Relaxed surfaces of Dy6TiCdO12 (Cm)

Miller indices refer to the conventional cell with roughly a = 11.2 Å, b = 8.9 Å, c = 5.5 Å, beta = 90.2°. A slab's termination, or an adsorbate's site, needn't be the most stable one. Unless it was free, the lattice is the bulk crystal's, which may come from another functional.

A (22-1) slab (4 Cd, 24 Dy, 48 O and 4 Ti atoms), relaxed in r2SCAN with the first 35 atoms held:
80
Lattice="7.0988 0 0 1.5052 12.9926 0 0 0 26.7178" pbc="T T F"
O 1.721 1.683 11.155
O 5.317 11.317 11.391
O 5.233 4.175 11.534
Dy 7.23 3.142 11.614
O 5.721 1.426 11.673
Ti 1.565 9.806 11.815
Dy 3.419 12.538 11.772
Dy 1.947 6.36 11.9
Dy 3.659 2.606 12.038
O 6.952 7.676 12.098
Dy 5.043 9.234 12.262
O 1.987 4.177 12.424
Cd 5.49 6.019 12.442
O 3.777 7.358 12.578
Dy 6.869 12.446 12.558
O 3.035 10.308 12.756
O 3.485 0.515 13.029
O 7.436 10.129 13.173
O 0.385 0.08 13.545
O 6.932 3.083 13.924
O 1.69 6.348 14.093
O 3.78 2.989 14.329
O 5.202 8.84 14.472
O 5.69 6.091 14.61
Dy 7.199 7.806 14.552
Dy 1.883 4.21 14.71
Ti 7.128 1.478 14.753
Dy 1.916 11.024 14.837
Dy 3.628 7.27 14.975
O 6.921 12.34 15.036
Dy 3.507 0.906 15.2
O 1.957 8.841 15.362
Cd 5.459 10.684 15.379
Dy 5.332 4.118 15.495
O 3.746 12.023 15.516
O 2.155 3.841 7.948
O 1.541 6.868 8.171
O 3.444 9.941 8.188
O 6.911 12.371 8.457
O 5.276 6.548 8.573
O 7.166 9.714 8.735
Dy 1.656 11.16 8.722
Ti 1.682 5.236 8.921
Dy 3.496 7.867 8.899
Dy 1.913 1.869 9.016
Dy 5.268 10.894 9.112
Cd 5.534 1.198 9.405
O 6.942 2.882 9.353
Dy 5.087 4.511 9.377
O 3.467 12.577 9.397
Dy 6.892 7.724 9.493
O 3.854 2.595 9.699
O 3.125 5.65 10.012
O 5.036 8.828 10.168
O 7.466 5.425 10.291
O 1.966 8.461 10.639
O 1.385 11.417 11.001
O 1.483 2 15.772
O 5.872 1.732 16.093
O 3.45 5.176 16.052
O 7.399 4.777 16.578
O 6.918 7.843 16.932
O 1.615 11.01 17.013
O 3.705 7.674 17.194
Dy 7.201 12.549 17.343
O 3.652 0.477 17.553
Dy 1.877 8.82 17.559
O 5.792 10.756 17.611
Dy 0.372 2.706 17.751
Ti 7.079 6.205 17.792
Dy 3.495 11.924 17.824
O 5.331 3.802 17.908
Dy 3.516 5.524 18.141
O 0.375 0.536 18.278
Cd 3.791 2.395 18.311
Dy 5.154 8.754 18.284
O 2.159 3.689 18.583
O 1.536 6.656 18.579
O 5.589 6.525 18.836
O 3.392 9.908 18.793

A (010) slab (3 Cd, 18 Dy, 36 O and 3 Ti atoms), relaxed in r2SCAN:
60
Lattice="5.5126 0 0 0.0795 11.0918 0 0 0 30.2379" pbc="T T F"
O 1.641 0.833 8.416
O 4.596 10.042 8.678
Dy 5.159 1.094 9.13
O 4.085 3.077 9.132
Dy 2.458 10.063 9.12
O 1.013 8.152 9.312
Cd 2.41 2.156 10.141
Ti 5.237 9.11 10.2
O 3.483 8.544 10.672
O 0.751 10.572 10.713
O 3.447 0.2 10.852
O 0.43 2.256 10.906
Dy 4.748 4.081 10.939
Dy 1.99 6.921 10.935
O 0.782 5.363 11.989
O 3.501 5.69 12.012
O 0.652 8.205 11.979
O 3.455 2.914 12.19
Dy 2.269 9.961 12.424
Dy 4.833 1.099 12.464
Dy 4.955 6.832 13.301
Dy 2.279 4.32 13.375
O 3.42 8.418 13.566
O 0.712 10.898 13.72
O 3.355 0.138 13.773
O 0.469 2.752 13.785
Dy 1.874 1.097 15.119
O 3.279 3.004 15.119
Ti 5.103 3.619 15.119
O 0.818 5.082 15.119
O 3.686 5.541 15.119
Cd 2.288 7.394 15.119
O 0.241 7.882 15.119
Dy 4.678 9.89 15.119
O 3.355 0.138 16.465
O 0.469 2.752 16.453
O 0.712 10.898 16.518
O 3.42 8.418 16.672
Dy 2.279 4.32 16.862
Dy 4.955 6.832 16.936
Dy 4.833 1.099 17.774
Dy 2.269 9.961 17.814
O 3.455 2.914 18.048
O 0.782 5.363 18.249
O 3.501 5.69 18.226
O 0.652 8.205 18.259
O 0.43 2.256 19.332
Dy 4.748 4.081 19.299
Dy 1.99 6.921 19.303
O 3.447 0.2 19.386
O 0.751 10.572 19.525
O 3.483 8.544 19.565
Ti 5.237 9.11 20.038
Cd 2.41 2.156 20.097
O 1.013 8.152 20.926
Dy 5.159 1.094 21.107
O 4.085 3.077 21.106
Dy 2.458 10.063 21.118
O 4.596 10.042 21.56
O 1.641 0.833 21.822

A (110) slab (2 Cd, 12 Dy, 24 O and 2 Ti atoms), relaxed in r2SCAN with the first 15 atoms held:
40
Lattice="5.5126 0 0 0.0398 7.0987 0 0 0 28.789" pbc="T T F"
O 0.808 1.716 12.055
O 3.537 2.027 12.274
Dy 2.376 0.155 12.44
O 3.461 5.127 12.942
Ti 5.289 5.473 13.219
O 0.694 3.998 13.748
Dy 5.024 1.997 13.902
O 0.78 6.696 14.195
O 3.607 0.096 14.594
Dy 2.416 5.107 15.127
O 3.612 3.271 15.169
Cd 2.397 1.565 15.767
O 0.354 1.833 15.982
Dy 5.063 6.94 16.6
O 0.848 5.076 16.734
O 3.598 5.325 7.898
O 3.602 1.785 8.248
Dy 2.515 3.544 8.306
Cd 2.51 7.092 8.491
O 0.518 0.183 9.205
Dy 4.957 5.461 9.637
O 0.824 3.572 9.717
Dy 4.811 1.755 10.173
O 3.568 3.731 10.165
O 3.611 6.916 10.666
Dy 2.036 3.588 11.651
O 0.695 5.637 11.729
Dy 4.827 3.43 17.06
O 3.566 5.343 17.161
O 3.61 1.467 17.621
O 0.67 0.025 18.659
Dy 2.037 5.191 18.715
O 0.733 3.302 18.892
Dy 2.256 1.63 19.25
O 3.317 3.529 19.741
O 3.449 6.908 20.004
Ti 5.248 7.001 20.24
Dy 5.168 3.471 20.684
O 0.485 5.46 20.82
O 0.346 1.414 21.026

A (021) slab (3 Cd, 18 Dy, 36 O and 3 Ti atoms), relaxed in r2SCAN with the first 22 atoms held:
60
Lattice="8.9635 0 0 2.1493 8.7522 0 0 0 25.8058" pbc="T T F"
O 4.097 6.407 11.124
O 5.62 4.238 11.228
O 1.526 4.861 11.806
Dy 6.419 6.515 11.803
O 8.612 6.997 11.811
Dy 7.509 0.316 11.967
O 0.843 0.392 12.285
Ti 3.255 5.173 12.267
O 8.132 2.594 12.413
O 5.616 1.396 12.634
Dy 1.353 2.521 12.577
O 3.61 3.457 12.889
Dy 6.261 3.388 13.457
O 7.193 5.386 13.536
O 5.4 7.496 13.478
Dy 9.348 5.946 13.706
Cd 4.157 0.677 13.915
O 2.845 5.888 13.886
O 10.033 8.103 14.049
Dy 3.337 8.141 14.219
O 9.695 3.736 14.577
O 2.254 1.567 14.682
O 8.461 7.713 8.181
O 5.059 7.283 8.265
O 0.926 1.101 8.431
Dy 7.791 0.557 8.497
Dy 1.955 3.064 8.758
O 4.224 3.129 8.815
Ti 6.732 7.567 8.869
O 2.461 5.298 8.954
O 9.045 4.043 9.153
Dy 4.576 5.243 9.186
O 6.942 5.969 9.64
Dy 9.556 6.079 9.82
O 6.687 1.488 10.021
O 10.624 8.093 10.072
Dy 3.836 8.636 10.144
Cd 7.539 3.496 10.426
O 6.254 8.539 10.378
O 2.353 2.031 10.648
Dy 4.62 2.075 10.689
O 5.202 4.411 15.236
Dy 2.995 3.988 15.33
O 7.001 2.232 15.366
Dy 6.233 6.444 15.41
O 8.462 6.533 15.645
Ti 8.797 2.539 15.756
O 4.723 0.037 15.984
Dy 9.11 8.633 15.976
O 0.273 0.809 16.188
O 4.375 7.534 16.238
Dy 2.863 0.879 16.677
O 1.957 5.114 16.838
O 3.871 2.747 17.035
Dy 5.963 3.487 16.997
O 8.423 3.343 17.292
Cd 2.672 7.069 17.346
O 6.618 5.45 17.435
Dy 8.852 5.599 17.497
O 9.661 7.643 17.876
